Relaxed structures: Pnma SrRuO3(010) on P4/nmm NdOBr(001)

1 cell of SrRuO3(010) on 2 of NdOBr(001), with [001] along [110]; the film is strained by +3.5% and +2.8% in the plane and −3.4% along its normal. The learned potential PET-MAD placed the film on the substrate, for up to three pairs of terminations. DFT then relaxed up to 6 Å on each side of the interface, with the rest of the substrate held and the rest of the film rigid, and the same atoms of each slab alone.

The interface (12 Br, 12 Nd, 30 O, 6 Ru and 6 Sr atoms), relaxed in r2SCAN+rVV10:
66
Lattice="4.0469 4.0469 0 -4.0469 4.0469 0 0 0 46.08" pbc="T T F"
Br -2.025 4.049 6.627
Br 2.022 4.049 6.627
Nd 0.001 2.024 8.255
Nd 0.001 6.071 8.255
O -2.019 2.025 9.491
O -4.043 4.048 9.493
O 0.004 4.048 9.493
O -2.019 6.071 9.491
Nd -2.022 4.049 10.733
Nd 2.025 4.049 10.733
Br 0 2.023 12.267
Br 0 6.07 12.267
Br -2.023 4.047 14.379
Br 2.023 4.047 14.379
Nd 0 2.023 15.893
Nd 0 6.07 15.893
O 0 0 17.073
O -2.023 2.023 17.073
O 2.023 2.023 17.073
O 0 4.047 17.073
Nd -2.023 4.047 18.253
Nd 2.023 4.047 18.253
Br 0 2.023 19.768
Br 0 6.07 19.768
Br -2.023 4.047 21.88
Br 2.023 4.047 21.88
Nd -0.003 2.025 23.42
Nd -0.001 6.074 23.42
O -0.003 0.003 24.614
O -2.026 2.027 24.614
O 2.021 2.027 24.598
O -0.002 4.05 24.598
Nd 2.019 4.05 25.793
Nd -2.025 4.052 25.793
Br 0.046 2.085 27.314
Br -0.061 6.024 27.314
O -3.904 4.006 29.784
O 2.058 5.921 29.785
Ru -0.022 1.989 29.979
Ru 0.028 6.086 29.979
O 2.044 2.096 30.174
O -0.078 4.02 30.174
Sr -2.059 4.102 31.758
Sr 1.962 4.076 31.758
O -0.204 1.665 31.87
O 0.351 6.269 31.87
O 2.046 2.162 33.538
O -0.145 4.018 33.538
Ru 0.026 2.005 33.774
Ru 0.012 6.038 33.774
O -3.871 4.02 34.036
O 2.044 5.888 34.035
O 0.221 2.243 35.697
Sr -1.934 3.924 35.697
Sr 2.14 3.951 35.697
O -0.226 5.843 35.697
O -3.798 4.027 37.374
O 2.037 5.816 37.374
Ru 0.013 2.005 37.592
Ru 0.013 6.051 37.592
O 2.035 2.241 37.809
O -0.223 4.029 37.809
O -0.196 1.766 39.486
Sr -2.088 4.132 39.486
Sr 1.932 4.105 39.486
O 0.251 6.26 39.486

The strained slab of Pnma SrRuO3(010) alone (18 O, 6 Ru and 6 Sr atoms), relaxed in r2SCAN+rVV10:
30
Lattice="4.0469 4.0469 0 -4.0469 4.0469 0 0 0 23.04" pbc="T T F"
O -3.959 3.998 6.652
O 2.07 5.981 6.653
Ru -0.081 2.026 6.902
Ru -0.005 6.148 6.901
O 2.064 2.089 7.071
O -0.067 4.004 7.071
Sr -2.06 4.127 8.645
Sr 1.941 4.081 8.646
O -0.162 1.587 8.759
O 0.432 6.23 8.759
O 2.056 2.168 10.409
O -0.148 4.011 10.408
Ru 0.026 2.007 10.66
Ru 0.013 6.041 10.66
O -3.859 4.008 10.919
O 2.06 5.879 10.919
O 0.233 2.234 12.576
Sr -1.922 3.915 12.576
Sr 2.152 3.942 12.576
O -0.214 5.834 12.576
O -3.786 4.018 14.253
O 2.049 5.806 14.253
Ru 0.025 1.995 14.471
Ru 0.025 6.042 14.471
O 2.047 2.231 14.688
O -0.211 4.02 14.688
O -0.184 1.757 16.365
Sr -2.076 4.123 16.365
Sr 1.944 4.096 16.365
O 0.263 6.251 16.365

The interface (12 Br, 12 Nd, 30 O, 6 Ru and 6 Sr atoms), relaxed in r2SCAN+rVV10:
66
Lattice="4.0469 4.0469 0 -4.0469 4.0469 0 0 0 48" pbc="T T F"
Br -2.025 4.049 7.121
Br 2.022 4.049 7.121
Nd 0.001 2.024 8.749
Nd 0.001 6.071 8.749
O -2.019 2.025 9.985
O -4.043 4.048 9.987
O 0.004 4.048 9.987
O -2.019 6.071 9.985
Nd -2.022 4.049 11.228
Nd 2.025 4.049 11.228
Br 0 2.023 12.762
Br 0 6.07 12.762
Br -2.023 4.047 14.873
Br 2.023 4.047 14.873
Nd 0 2.023 16.388
Nd 0 6.07 16.388
O 0 0 17.568
O -2.023 2.023 17.568
O 2.023 2.023 17.568
O 0 4.047 17.568
Nd -2.023 4.047 18.748
Nd 2.023 4.047 18.748
Br 0 2.023 20.262
Br 0 6.07 20.262
Br -2.023 4.047 22.374
Br 2.023 4.047 22.374
Nd 0.001 2.023 23.88
Nd 0.001 6.07 23.88
O -2.022 2.023 25.06
O -4.046 4.046 25.06
O 0.001 4.047 25.06
O -2.022 6.07 25.06
Nd -2.022 4.046 26.238
Nd 2.025 4.046 26.238
Br 0.009 2.026 27.761
Br -0.001 6.063 27.762
O -2.163 3.892 30.592
O 2.214 4.223 30.593
Sr -0.157 2.083 30.909
Sr -0.022 6.264 30.909
O 1.846 2.077 32.365
O -0.016 4.261 32.365
Ru -2.031 4.111 32.528
Ru 1.996 4.091 32.528
O -1.886 2.08 32.755
O -0.02 7.993 32.754
Sr 0.058 1.978 34.534
O 1.759 3.935 34.498
O -1.875 4.349 34.498
Sr 0.083 6.05 34.534
O -1.82 2.093 36.207
O -0.032 7.928 36.207
Ru -2.056 4.117 36.425
Ru 1.991 4.117 36.425
O 1.755 2.094 36.642
O -0.033 4.353 36.642
Sr -0.11 2.197 38.319
O -2.265 3.879 38.319
O 2.229 4.326 38.319
Sr -0.136 6.217 38.319
O 1.755 2.094 39.996
O -0.033 4.353 39.996
Ru -2.056 4.117 40.214
Ru 1.991 4.117 40.214
O -1.82 2.093 40.431
O -0.032 7.928 40.431

The strained slab of Pnma SrRuO3(010) alone (18 O, 6 Ru and 6 Sr atoms), relaxed in r2SCAN+rVV10:
30
Lattice="4.0469 4.0469 0 -4.0469 4.0469 0 0 0 23.04" pbc="T T F"
O -2.172 3.885 6.543
O 2.241 4.252 6.543
Sr -0.162 2.11 6.816
Sr -0.031 6.288 6.816
O 1.831 2.085 8.28
O -0.005 4.295 8.28
Ru -2.025 4.115 8.468
Ru 2.01 4.104 8.468
O -1.841 2.087 8.7
O -0.008 7.967 8.7
O 1.771 3.926 10.435
O -1.847 4.354 10.435
Sr 0.083 1.975 10.473
Sr 0.104 6.042 10.473
O -1.796 2.087 12.141
O -0.008 7.922 12.141
Ru -2.032 4.111 12.358
Ru 2.015 4.111 12.358
O 1.779 2.088 12.576
O -0.009 4.347 12.576
Sr -0.086 2.191 14.253
O -2.241 3.872 14.253
O 2.253 4.319 14.253
Sr -0.112 6.211 14.253
O 1.779 2.088 15.93
O -0.009 4.347 15.93
Ru -2.032 4.111 16.148
Ru 2.015 4.111 16.148
O -1.796 2.087 16.365
O -0.008 7.922 16.365
